Relaxed structures: F-43m AlAs(110) on P4/nmm BiOCl(001)

2 cells of AlAs(110) on 3 of BiOCl(001), with [1-10] along [100]; the film is strained by +3.0% and −2.9% in the plane and −0.6% along its normal. The learned potential PET-MAD placed the film on the substrate, for up to three pairs of terminations. DFT then relaxed up to 6 Å on each side of the interface, with the rest of the substrate held and the rest of the film rigid, and the same atoms of each slab alone.

The interface (18 Al, 18 As, 18 Bi, 18 Cl and 18 O atoms), relaxed in r2SCAN+rVV10:
90
Lattice="3.8929 0 0 0 11.6787 0 0 0 51.2" pbc="T T F"
Cl 1.946 0.004 6.506
Cl 1.946 3.897 6.506
Cl 1.946 7.79 6.506
Bi 3.888 1.946 7.882
Bi 3.888 5.839 7.882
Bi 3.888 9.732 7.882
O 3.892 0.004 9.136
O 1.945 1.949 9.134
O 3.892 3.897 9.136
O 1.945 5.842 9.134
O 3.892 7.79 9.136
O 1.945 9.735 9.134
Bi 1.944 0.005 10.384
Bi 1.944 3.898 10.384
Bi 1.944 7.79 10.384
Cl 0 1.946 11.724
Cl 0 5.839 11.724
Cl 0 9.732 11.724
Cl 1.946 0 13.899
Cl 1.946 3.893 13.899
Cl 1.946 7.786 13.899
Bi 0 1.946 15.229
Bi 0 5.839 15.229
Bi 0 9.732 15.229
O 0 0 16.487
O 1.946 1.946 16.487
O 0 3.893 16.487
O 1.946 5.839 16.487
O 0 7.786 16.487
O 1.946 9.732 16.487
Bi 1.946 0 17.745
Bi 1.946 3.893 17.745
Bi 1.946 7.786 17.745
Cl 0 1.946 19.076
Cl 0 5.839 19.076
Cl 0 9.732 19.076
Cl 1.946 0 21.251
Cl 1.946 3.893 21.251
Cl 1.946 7.786 21.251
Bi 0 9.7 22.509
Bi 0 1.984 22.559
Bi 0 5.857 22.707
O 0 0.014 23.684
O 1.946 9.704 23.743
O 1.946 2.007 23.825
O 0 7.785 23.88
O 3.892 3.906 23.972
O 1.946 5.824 23.959
Bi 1.946 11.628 24.947
Bi 1.946 3.87 25.164
Bi 1.946 7.89 25.169
Cl 0 9.905 26.21
Cl 0 1.629 26.408
Cl 0 5.998 26.727
As 1.947 8.584 28.516
As 1.946 3.257 28.595
Al 0 1.903 28.907
Al 0 7.256 28.906
Al 1.946 10.138 30.423
As 0 11.655 30.442
Al 1.946 4.353 30.731
As 0 5.778 30.788
As 1.946 8.82 32.55
Al 0 1.354 32.555
As 1.946 2.83 32.635
Al 0 7.341 32.648
Al 1.946 4.343 34.587
As 0 5.821 34.587
Al 1.946 10.182 34.587
As 0 11.66 34.587
Al 3.892 1.423 36.58
As 1.947 2.901 36.58
Al 3.892 7.263 36.58
As 1.947 8.74 36.58
Al 1.946 4.343 38.572
As 0 5.821 38.572
Al 1.946 10.182 38.572
As 0 11.66 38.572
Al 0.002 1.439 40.541
Al 0.002 7.279 40.541
As 1.949 2.928 40.58
As 1.949 8.767 40.58
As 0.006 5.814 42.529
As 0.006 11.653 42.529
Al 1.953 4.332 42.643
Al 1.953 10.172 42.643
Al 0.003 1.867 44.039
Al 0.003 7.706 44.039
As 1.951 3.063 44.742
As 1.951 8.903 44.742

The strained slab of F-43m AlAs(110) alone (18 Al and 18 As atoms), relaxed in r2SCAN+rVV10:
36
Lattice="3.8929 0 0 0 11.6787 0 0 0 30.24" pbc="T T F"
As 1.944 3.084 6.944
As 1.944 8.924 6.943
Al 3.89 1.878 7.645
Al 3.89 7.717 7.645
Al 1.944 4.349 9.054
Al 1.944 10.188 9.053
As 3.891 5.832 9.159
As 3.891 11.671 9.16
As 1.944 2.95 11.115
As 1.944 8.789 11.115
Al 3.891 1.457 11.156
Al 3.891 7.296 11.156
As 3.89 0.005 13.128
Al 1.942 4.367 13.128
As 3.89 5.844 13.128
Al 1.942 10.206 13.128
Al 3.889 1.447 15.12
As 1.944 2.925 15.121
Al 3.889 7.286 15.12
As 1.944 8.764 15.121
As 3.89 0.005 17.113
Al 1.942 4.367 17.113
As 3.89 5.844 17.113
Al 1.942 10.206 17.113
Al 3.892 1.463 19.082
As 1.946 2.952 19.12
Al 3.892 7.302 19.082
As 1.946 8.791 19.12
As 0.003 5.837 21.07
As 0.003 11.677 21.07
Al 1.95 4.356 21.184
Al 1.95 10.195 21.184
Al 3.892 1.89 22.58
Al 3.892 7.73 22.58
As 1.947 3.087 23.282
As 1.947 8.927 23.282
